Relaxed crystal structures

WGa2 (I4/mmm), relaxed in r2SCAN:
{"group": "I4/mmm", "cell": {"a": 3.244, "c": 8.668}, "sites": [["W", "2a", 0, 0, 0], ["Ga", "4e", 0, 0, 0.3368]]}

WGa2 (P6222), relaxed in r2SCAN:
{"group": "P6_222", "cell": {"a": 4.87, "c": 6.639}, "sites": [["W", "3d", 0.5, 0, 0.5], ["Ga", "6j", 0.1687, 0.3374, 0.5]]}

GaGe31 (I-43m), no spin, relaxed in r2SCAN:
{"group": "I-43m", "cell": {"a": 11.352}, "sites": [["Ga", "2a", 0, 0, 0], ["Ge", "6b", 0, 0.5, 0.5], ["Ge", "24g", 0.2499, 0.2499, 0.0016], ["Ge", "8c", 0.1239, 0.1239, 0.1239], ["Ge", "24g", 0.3754, 0.3754, 0.1256]]}

AlGe2 (I41/amd), relaxed in r2SCAN:
{"group": "I4_1/amd", "origin": 1, "cell": {"a": 3.921, "c": 18.341}, "sites": [["Al", "4a", 0, 0, 0], ["Ge", "8e", 0, 0, 0.3368]]}

ScGe2 (Fddd), relaxed in r2SCAN:
{"group": "Fddd", "origin": 2, "cell": {"a": 5.258, "b": 8.98, "c": 9.285}, "sites": [["Sc", "8a", 0.125, 0.125, 0.125], ["Ge", "16f", 0.125, 0.4629, 0.125]]}

ReGe2 (C2/m), relaxed in r2SCAN:
{"group": "C2/m", "cell": {"a": 9.048, "b": 3.209, "c": 7.522, "beta": 117.84}, "sites": [["Re", "4i", 0.1502, 0, 0.1899], ["Ge", "4i", 0.1497, 0, 0.5404], ["Ge", "4i", 0.4001, 0, 0.1118]]}

ReGe2 (C2/m), relaxed in LDA:
{"group": "C2/m", "cell": {"a": 9.002, "b": 3.154, "c": 7.442, "beta": 118}, "sites": [["Re", "4i", 0.1501, 0, 0.1894], ["Ge", "4i", 0.1482, 0, 0.539], ["Ge", "4i", 0.401, 0, 0.1156]]}

OsGe2 (C2/m), relaxed in LDA:
{"group": "C2/m", "cell": {"a": 8.933, "b": 3.073, "c": 7.618, "beta": 119.15}, "sites": [["Os", "4i", 0.1537, 0, 0.2001], ["Ge", "4i", 0.1437, 0, 0.5321], ["Ge", "4i", 0.3986, 0, 0.1113]]}

MoGe2 (C2/m), relaxed in LDA:
{"group": "C2/m", "cell": {"a": 8.995, "b": 3.293, "c": 6.764, "beta": 111.64}, "sites": [["Mo", "4i", 0.1835, 0, 0.1615], ["Ge", "4i", 0.1487, 0, 0.5404], ["Ge", "4i", 0.4599, 0, 0.1638]]}

TcGe2 (C2/m), relaxed in r2SCAN:
{"group": "C2/m", "cell": {"a": 8.998, "b": 3.237, "c": 7.396, "beta": 117.16}, "sites": [["Tc", "4i", 0.1536, 0, 0.1892], ["Ge", "4i", 0.1511, 0, 0.5443], ["Ge", "4i", 0.4083, 0, 0.1169]]}

TaGe2 (Pnma), relaxed in r2SCAN:
{"group": "Pnma", "cell": {"a": 6.487, "b": 3.485, "c": 8.937}, "sites": [["Ta", "4c", 0.2445, 0.25, 0.1715], ["Ge", "4c", 0.0791, 0.25, 0.8688], ["Ge", "4c", 0.1298, 0.25, 0.457]]}

TaGe2 (Pnma), relaxed in LDA:
{"group": "Pnma", "cell": {"a": 6.412, "b": 3.438, "c": 8.83}, "sites": [["Ta", "4c", 0.2445, 0.25, 0.1713], ["Ge", "4c", 0.0769, 0.25, 0.868], ["Ge", "4c", 0.1302, 0.25, 0.4566]]}

NbGe2 (Pnma), relaxed in r2SCAN:
{"group": "Pnma", "cell": {"a": 6.485, "b": 3.501, "c": 8.996}, "sites": [["Nb", "4c", 0.2441, 0.25, 0.1715], ["Ge", "4c", 0.0805, 0.25, 0.8685], ["Ge", "4c", 0.1307, 0.25, 0.4573]]}

NbGe2 (Pnma), relaxed in LDA:
{"group": "Pnma", "cell": {"a": 6.404, "b": 3.451, "c": 8.875}, "sites": [["Nb", "4c", 0.2442, 0.25, 0.1715], ["Ge", "4c", 0.0778, 0.25, 0.8675], ["Ge", "4c", 0.1311, 0.25, 0.457]]}
